Relaxed structures: Fe6Si

Hydrostatic pressure was applied to Fe6Si. The atoms and the lattice relaxed at each pressure.

Fe6Si (R-3m), at 2.5 GPa, spin-polarized, relaxed in PBEsol (VASP):
{"group": "R-3m", "cell": {"a": 3.904, "c": 16.902}, "sites": [["Fe", "6c", 0, 0, 0.1438], ["Fe", "6c", 0, 0, 0.2845], ["Fe", "6c", 0, 0, 0.4277], ["Si", "3a", 0, 0, 0]]}

Fe6Si (R-3m), at 5 GPa, spin-polarized, relaxed in PBEsol (VASP):
{"group": "R-3m", "cell": {"a": 3.891, "c": 16.845}, "sites": [["Fe", "6c", 0, 0, 0.1437], ["Fe", "6c", 0, 0, 0.2845], ["Fe", "6c", 0, 0, 0.4277], ["Si", "3a", 0, 0, 0]]}

Fe6Si (R-3m), at 7.5 GPa, spin-polarized, relaxed in PBEsol (VASP):
{"group": "R-3m", "cell": {"a": 3.878, "c": 16.788}, "sites": [["Fe", "6c", 0, 0, 0.1437], ["Fe", "6c", 0, 0, 0.2845], ["Fe", "6c", 0, 0, 0.4277], ["Si", "3a", 0, 0, 0]]}
